Relaxed structures: Cmcm BaPd(010) on F-43m SiC(110)

2 cells of BaPd(010) on 3 of SiC(110), with [100] along [001]; the film is strained by +0.1% and −1.0% in the plane and +0.7% along its normal. The learned potential PET-MAD placed the film on the substrate, for up to three pairs of terminations. DFT then relaxed up to 6 Å on each side of the interface, with the rest of the substrate held and the rest of the film rigid, and the same atoms of each slab alone.

The interface (8 Ba, 36 C, 8 Pd and 36 Si atoms), relaxed in r2SCAN+rVV10:
88
Lattice="0 4.3503 0 -9.2285 0 0 0 0 43.2" pbc="T T F"
C -6.155 1.129 7.415
C -3.079 1.129 7.415
C -0.002 1.129 7.415
Si -7.694 1.952 7.652
Si -4.618 1.952 7.652
Si -1.542 1.952 7.652
Si -6.154 0.003 8.883
Si -3.077 0.003 8.883
Si -0.001 0.003 8.883
C -7.692 3.291 8.921
C -4.616 3.291 8.921
C -1.54 3.291 8.921
C -6.154 1.085 10.465
C -3.078 1.085 10.465
C -0.002 1.085 10.465
Si -7.692 2.173 10.492
Si -4.616 2.173 10.492
Si -1.539 2.173 10.492
Si -6.153 0.003 12.006
Si -3.077 0.003 12.006
Si -0.001 0.003 12.006
C -7.692 3.267 12.01
C -4.616 3.267 12.01
C -1.54 3.267 12.01
C -6.152 1.088 13.545
C -3.076 1.088 13.545
C 0 1.088 13.545
Si -7.69 2.175 13.545
Si -4.614 2.175 13.545
Si -1.538 2.175 13.545
Si -6.152 0 15.083
Si -3.076 0 15.083
Si 0 0 15.083
C -7.69 3.263 15.083
C -4.614 3.263 15.083
C -1.538 3.263 15.083
C -6.152 1.088 16.621
C -3.076 1.088 16.621
C 0 1.088 16.621
Si -7.69 2.175 16.621
Si -4.614 2.175 16.621
Si -1.538 2.175 16.621
Si -6.152 0 18.159
Si -3.076 0 18.159
Si 0 0 18.159
C -7.69 3.263 18.159
C -4.614 3.263 18.159
C -1.538 3.263 18.159
C -6.149 1.096 19.692
C -3.076 1.084 19.717
C -0.004 1.096 19.692
Si -7.691 2.176 19.693
Si -4.603 2.182 19.705
Si -1.55 2.182 19.705
C -7.691 3.265 21.227
C -4.607 3.259 21.245
C -1.546 3.259 21.245
Si -6.143 4.342 21.205
Si -0.01 4.342 21.205
Si -3.076 0.011 21.288
C -9.227 1.119 22.756
C -6.155 1.119 22.756
Si -7.691 2.172 22.78
Si -4.591 2.188 22.825
Si -1.562 2.188 22.826
C -3.077 1.097 22.871
Si -9.218 4.134 24.006
Si -6.163 4.133 24.004
C -7.691 3.243 24.332
C -4.632 3.303 24.299
C -1.522 3.304 24.3
Si -3.077 4.286 24.473
Ba -5.537 2.168 26.617
Ba -0.629 2.167 26.619
Pd -3.083 0.192 26.971
Pd -7.699 4.312 27.951
Pd -5.201 4.328 29.046
Pd -0.968 4.327 29.05
Ba -3.084 2.184 29.83
Ba -7.698 2.14 30.036
Ba -5.392 4.326 32.51
Ba -0.777 4.326 32.51
Pd -7.696 2.157 33.349
Pd -3.082 2.157 33.349
Pd -5.387 2.148 34.864
Pd -0.773 2.148 34.864
Ba -7.692 4.327 35.843
Ba -3.078 4.327 35.843

The strained slab of Cmcm BaPd(010) alone (8 Ba and 8 Pd atoms), relaxed in r2SCAN+rVV10:
16
Lattice="0 4.3503 0 -9.2285 0 0 0 0 22.4" pbc="T T F"
Ba -5.386 2.205 6.58
Ba -0.772 2.196 6.579
Pd -7.707 0.02 7.567
Pd -3.09 0.021 7.565
Pd -5.395 0.031 9.078
Pd -0.783 0.025 9.08
Ba -7.698 2.202 9.91
Ba -3.081 2.201 9.908
Ba -5.394 0.024 12.488
Ba -0.78 0.024 12.488
Pd -7.699 2.205 13.326
Pd -3.084 2.205 13.326
Pd -5.39 2.196 14.841
Pd -0.776 2.196 14.841
Ba -7.695 0.024 15.821
Ba -3.081 0.024 15.821
